Relaxed structures from a DFT study of the gas-phase protolysis MoOCl3 + CH3OH → MoO(CH3O)Cl2 + HCl

They can include metastable forms and fragments. Learned potentials proposed many of the starting structures.

A free molecule (1 C, 2 Cl, 3 H, 1 Mo and 2 O atoms, doublet), relaxed in ωB97X-D3(BJ):
9
pbc="F F F"
Mo -0.572 0.109 1.314
C 0.369 0.164 -1.483
H 1.026 -0.644 -1.123
H 0.983 0.998 -1.853
H -0.268 -0.216 -2.295
O -0.474 0.653 -0.439
Cl -0.917 -2.128 1.353
Cl 1.503 0.205 2.213
O -1.65 0.858 2.314

The reactants' complex (1 C, 3 Cl, 4 H, 1 Mo and 2 O atoms, doublet), relaxed in ωB97X-D3(BJ):
11
pbc="F F F"
Mo 1.129 -0.959 0.078
Cl 1.294 -0.736 2.373
Cl 2.482 -2.784 0.086
Cl -0.352 -1.975 -1.348
O 2.019 0.172 -0.697
C -1.256 1.165 -0.424
H -1.473 0.542 -1.299
H -2.193 1.528 0.02
H -0.603 2.004 -0.705
O -0.584 0.312 0.526
H -0.463 0.732 1.391
